Relaxed structures: Cu2CrS4

Hydrostatic pressure was applied to Cu2CrS4. The atoms and the lattice relaxed at each pressure.

Cu2CrS4 (I-42m), relaxed in LDA (SIESTA):
{"group": "I-42m", "cell": {"a": 5.136, "c": 9.401}, "sites": [["Cr", "2a", 0, 0, 0], ["Cu", "4c", 0, 0.5, 0], ["S", "8i", 0.2303, 0.2303, 0.8618]]}

Cu2CrS4 (I-42m), at 2 GPa, relaxed in r2SCAN+rVV10 (our DFT code):
{"group": "I-42m", "cell": {"a": 5.175, "c": 9.56}, "sites": [["Cr", "2a", 0, 0, 0], ["Cu", "4c", 0, 0.5, 0], ["S", "8i", 0.2311, 0.2311, 0.8662]]}

Cu2CrS4 (I-42m), at 2 GPa, relaxed in rVV10 (our DFT code):
{"group": "I-42m", "cell": {"a": 5.247, "c": 9.6}, "sites": [["Cr", "2a", 0, 0, 0], ["Cu", "4c", 0, 0.5, 0], ["S", "8i", 0.2304, 0.2304, 0.8641]]}

Cu2CrS4 (I-42m), at 2 GPa, relaxed in LDA (SIESTA):
{"group": "I-42m", "cell": {"a": 5.103, "c": 9.111}, "sites": [["Cr", "2a", 0, 0, 0], ["Cu", "4c", 0, 0.5, 0], ["S", "8i", 0.2311, 0.2311, 0.8574]]}

Cu2CrS4 (I-42m), at 4 GPa, relaxed in r2SCAN+rVV10 (our DFT code):
{"group": "I-42m", "cell": {"a": 5.141, "c": 9.314}, "sites": [["Cr", "2a", 0, 0, 0], ["Cu", "4c", 0, 0.5, 0], ["S", "8i", 0.2321, 0.2321, 0.8627]]}

Cu2CrS4 (I-42m), at 4 GPa, relaxed in rVV10 (our DFT code):
{"group": "I-42m", "cell": {"a": 5.208, "c": 9.364}, "sites": [["Cr", "2a", 0, 0, 0], ["Cu", "4c", 0, 0.5, 0], ["S", "8i", 0.2315, 0.2315, 0.8608]]}

Cu2CrS4 (I-42m), at 4 GPa, relaxed in LDA (SIESTA):
{"group": "I-42m", "cell": {"a": 5.076, "c": 8.911}, "sites": [["Cr", "2a", 0, 0, 0], ["Cu", "4c", 0, 0.5, 0], ["S", "8i", 0.2319, 0.2319, 0.8543]]}

Cu2CrS4 (I-42m), at 8 GPa, relaxed in r2SCAN+rVV10 (our DFT code):
{"group": "I-42m", "cell": {"a": 5.083, "c": 8.983}, "sites": [["Cr", "2a", 0, 0, 0], ["Cu", "4c", 0, 0.5, 0], ["S", "8i", 0.2339, 0.2339, 0.858]]}

Cu2CrS4 (I-42m), at 8 GPa, relaxed in rVV10 (our DFT code):
{"group": "I-42m", "cell": {"a": 5.144, "c": 9.042}, "sites": [["Cr", "2a", 0, 0, 0], ["Cu", "4c", 0, 0.5, 0], ["S", "8i", 0.2335, 0.2335, 0.8562]]}

Cu2CrS4 (I-42m), at 8 GPa, relaxed in LDA (SIESTA):
{"group": "I-42m", "cell": {"a": 5.031, "c": 8.628}, "sites": [["Cr", "2a", 0, 0, 0], ["Cu", "4c", 0, 0.5, 0], ["S", "8i", 0.2334, 0.2334, 0.85]]}
